Relaxed structures: C2/m SrBi2O4(100) on Pnma SrTa2O6(001)

3 cells of SrBi2O4(100) on 1 of SrTa2O6(001), with [011] along [010]; the film is strained by +4.5% and +2.2% in the plane and −2.2% along its normal. The learned potential PET-MAD placed the film on the substrate, for up to three pairs of terminations. DFT then relaxed up to 6 Å on each side of the interface, with the rest of the substrate held and the rest of the film rigid, and the same atoms of each slab alone.

The interface (24 Bi, 132 O, 26 Sr and 28 Ta atoms), relaxed in r2SCAN+rVV10:
210
Lattice="7.6219 0 0 0 11.0044 0 0 0 50.4" pbc="T T F"
O 3.934 0.218 6.926
O 7.494 0.217 6.926
O 1.905 9.257 7.238
O 3.982 3.354 7.375
O 7.449 3.351 7.372
O 5.716 9.223 7.763
Ta 0.06 9.558 7.896
Ta 3.753 9.558 7.896
Sr 1.907 5.902 8.08
Ta 3.825 1.732 8.153
Ta 7.607 1.731 8.153
O 1.904 1.527 8.261
Sr 5.717 4.84 8.361
O 5.715 1.452 8.723
O 0.263 7.701 8.715
O 3.546 7.703 8.716
O 0.224 10.488 9.438
O 3.588 10.488 9.439
O 0.261 5.182 9.623
O 3.55 5.183 9.624
O 0.241 2.304 10.12
O 3.566 2.304 10.121
O 5.716 6.854 10.07
Ta 3.864 7.095 10.606
Ta 7.575 7.096 10.606
O 5.717 3.938 10.72
Sr 5.716 10.75 10.689
O 1.906 7.097 10.895
Sr 1.905 0.522 11.008
Ta 0.034 3.92 11.082
Ta 3.782 3.919 11.081
O 4.197 8.655 11.642
O 7.237 8.655 11.641
O 1.906 4.041 11.652
O 4.046 5.788 12.069
O 7.387 5.788 12.068
O 4.075 0.266 12.442
O 7.357 0.266 12.442
O 4.194 3.161 12.884
O 7.239 3.161 12.884
O 1.905 9.575 12.876
O 1.905 1.617 13.483
Sr 1.905 5.937 13.451
Ta 0.03 9.436 13.454
Ta 3.781 9.436 13.454
O 5.716 9.388 13.848
Ta 3.841 1.568 13.878
Ta 7.592 1.568 13.878
Sr 5.716 5.067 13.88
O 0.383 7.843 14.447
O 3.428 7.843 14.447
O 5.716 1.429 14.455
O 0.264 10.739 14.89
O 3.547 10.739 14.89
O 0.264 5.237 15.246
O 3.547 5.237 15.246
O 0.383 2.341 15.688
O 3.428 2.341 15.688
O 5.716 6.931 15.68
O 5.716 3.886 16.287
Ta 3.841 7.07 16.258
Ta 7.592 7.07 16.258
Sr 5.716 10.569 16.255
Sr 1.905 0.435 16.684
Ta 0.03 3.934 16.682
Ta 3.781 3.934 16.682
O 1.905 7.119 16.653
O 1.905 4.073 17.259
O 4.194 8.664 17.251
O 7.239 8.664 17.251
O 4.075 5.768 17.694
O 7.357 5.768 17.694
O 4.075 0.266 18.05
O 7.357 0.266 18.05
O 4.194 3.161 18.492
O 7.239 3.161 18.492
O 1.905 9.575 18.485
O 1.905 1.617 19.091
Sr 1.905 5.937 19.06
Ta 0.03 9.436 19.062
Ta 3.781 9.436 19.062
Ta 3.841 1.568 19.486
Ta 7.592 1.568 19.486
Sr 5.716 5.067 19.488
O 5.716 9.388 19.457
O 5.716 1.429 20.063
O 0.383 7.843 20.055
O 3.428 7.843 20.055
O 0.264 10.739 20.498
O 3.547 10.739 20.498
O 0.257 5.211 20.871
O 3.553 5.219 20.863
O 0.371 2.338 21.31
O 3.437 2.337 21.309
O 5.715 6.904 21.275
Ta 3.846 7.05 21.821
Ta 7.605 7.056 21.825
O 5.714 3.848 21.909
Sr 5.718 10.592 21.899
Sr 1.894 0.46 22.335
Ta 3.798 3.916 22.326
O 1.91 7.103 22.254
Ta 0.004 3.904 22.351
O 4.208 8.626 22.842
O 7.213 8.639 22.796
O 1.91 4.082 22.861
O 4.086 5.771 23.304
O 7.356 5.765 23.303
O 7.342 0.241 23.723
O 4.082 0.251 23.738
O 4.126 3.14 24.139
O 1.917 9.569 24.068
O 7.328 3.124 24.156
Sr 1.916 6 24.511
Ta 3.762 9.343 24.682
Ta 0.047 9.426 24.66
O 1.907 1.576 24.779
Sr 5.76 6.6 24.948
O 5.707 9.22 25.016
Ta 3.838 1.568 25.131
Ta 7.6 1.559 25.218
O 0.306 7.691 25.341
O 3.492 7.67 25.44
O 5.688 1.454 25.729
O 0.32 10.597 26.18
O 3.514 10.621 26.202
O 0.331 2.218 26.989
O 3.415 2.372 26.992
Bi 5.466 3.753 27.54
O 6.15 5.943 27.507
Bi 1.849 3.693 27.721
Bi 0.498 7.369 27.898
Bi 2.303 10.956 27.956
O 3.719 4.959 28.088
Bi 4.385 7.153 28.115
Bi 6.088 10.701 28.065
O 6.329 8.551 28.37
O 1.908 8.982 28.528
O 4.13 10.796 29.184
O 5.894 3.212 29.469
O 1.919 3.006 29.626
O 0.761 6.561 29.775
O 7.167 10.886 29.802
O 4.436 6.983 30.135
Sr 3.916 1.967 30.682
Sr 6.334 5.568 30.745
Sr 7.611 2.009 30.928
Sr 1.06 9.211 30.854
Sr 2.516 5.633 31.068
Sr 4.883 9.269 31.122
O 1.954 0.505 31.734
O 4.414 4.175 31.768
O 6.847 7.931 31.779
O 5.378 0.711 32.248
O 0.297 4.379 32.248
O 2.838 8.047 32.248
Bi 1.902 0.539 33.763
O 2.644 2.739 33.833
Bi 4.443 4.207 33.763
O 5.184 6.407 33.833
Bi 6.984 7.875 33.763
O 0.103 10.075 33.833
O 0.133 1.762 33.885
O 2.673 5.431 33.885
O 5.214 9.099 33.885
Bi 5.979 0.278 34.144
Bi 0.898 3.946 34.144
Bi 3.439 7.614 34.144
Bi 3.512 2.109 36.995
Bi 6.053 5.777 36.995
Bi 0.972 9.445 36.995
O 1.74 0.629 37.256
O 1.768 3.318 37.309
O 4.281 4.297 37.256
O 4.309 6.987 37.309
O 6.822 7.965 37.256
O 6.85 10.655 37.309
Bi 7.589 1.844 37.375
Bi 2.508 5.512 37.375
Bi 5.049 9.18 37.375
O 4.113 1.677 38.89
O 6.654 5.345 38.89
O 1.573 9.013 38.89
O 7.609 1.854 39.388
O 2.528 5.522 39.388
O 5.069 9.191 39.388
Sr 1.955 0.466 40.066
Sr 4.495 4.134 40.066
Sr 7.036 7.802 40.066
Sr 5.672 0.506 40.433
Sr 0.591 4.175 40.433
Sr 3.132 7.843 40.433
O 2.575 2.769 41.132
O 5.116 6.438 41.132
O 0.035 10.106 41.132
O 6.061 2.974 41.577
O 0.98 6.642 41.577
O 3.521 10.31 41.577
O 0.75 1.345 43.139
Bi 2.535 2.813 43.14
O 3.291 5.013 43.139
Bi 5.076 6.481 43.14
O 5.832 8.681 43.139
Bi 7.617 10.149 43.14
O 5.86 0.378 43.201
O 0.778 4.046 43.201
O 3.319 7.714 43.201
Bi 6.64 2.552 43.465
Bi 1.559 6.22 43.465
Bi 4.099 9.888 43.465

The strained slab of C2/m SrBi2O4(100) alone (24 Bi, 48 O and 12 Sr atoms), relaxed in r2SCAN+rVV10:
84
Lattice="7.6219 0 0 0 11.0044 0 0 0 28.8" pbc="T T F"
Bi 5.392 3.517 6.499
Bi 0.311 7.186 6.499
Bi 2.852 10.853 6.499
O 1.13 1.053 6.848
O 3.646 2.017 6.783
Bi 1.888 3.249 6.841
O 3.67 4.722 6.848
O 6.187 5.686 6.783
Bi 4.429 6.917 6.841
O 6.21 8.39 6.849
O 1.106 9.354 6.783
Bi 6.97 10.585 6.841
O 5.991 3.091 8.376
O 0.909 6.759 8.376
O 3.45 10.428 8.376
O 1.848 3.295 8.843
O 4.389 6.963 8.843
O 6.929 10.632 8.843
Sr 3.83 1.888 9.532
Sr 6.371 5.556 9.532
Sr 1.289 9.225 9.532
Sr 7.551 1.932 9.911
Sr 2.47 5.6 9.911
Sr 5.01 9.268 9.911
O 1.898 0.536 10.585
O 4.439 4.205 10.585
O 6.98 7.873 10.585
O 5.391 0.725 11.076
O 0.309 4.393 11.076
O 2.85 8.061 11.076
Bi 1.914 0.553 12.591
Bi 4.455 4.221 12.591
Bi 6.996 7.89 12.591
O 0.145 1.776 12.713
O 2.656 2.753 12.662
O 2.685 5.445 12.713
O 5.196 6.421 12.662
O 5.226 9.113 12.713
O 0.115 10.089 12.662
Bi 5.991 0.292 12.973
Bi 0.91 3.96 12.973
Bi 3.451 7.629 12.973
Bi 3.524 2.123 15.824
Bi 6.065 5.791 15.824
Bi 0.984 9.459 15.824
O 1.752 0.643 16.084
O 1.78 3.333 16.137
O 4.293 4.311 16.084
O 4.321 7.001 16.137
O 6.834 7.979 16.084
O 6.862 10.669 16.137
Bi 7.601 1.858 16.203
Bi 2.52 5.526 16.203
Bi 5.061 9.194 16.203
O 4.125 1.691 17.718
O 6.666 5.359 17.718
O 1.585 9.027 17.718
O -0.001 1.868 18.216
O 2.54 5.536 18.216
O 5.081 9.204 18.216
Sr 1.967 0.48 18.895
Sr 4.507 4.148 18.895
Sr 7.048 7.816 18.895
Sr 5.684 0.521 19.262
Sr 0.603 4.189 19.262
Sr 3.144 7.857 19.262
O 2.587 2.784 19.961
O 5.128 6.452 19.961
O 0.046 10.12 19.961
O 6.073 2.988 20.405
O 0.992 6.656 20.405
O 3.533 10.324 20.405
O 5.872 0.392 22.029
O 0.762 1.359 21.968
Bi 2.547 2.827 21.968
O 0.79 4.06 22.029
O 3.303 5.027 21.968
Bi 5.088 6.495 21.968
O 3.331 7.728 22.029
O 5.844 8.695 21.968
Bi 0.007 10.163 21.968
Bi 6.652 2.566 22.293
Bi 1.571 6.234 22.293
Bi 4.111 9.902 22.293
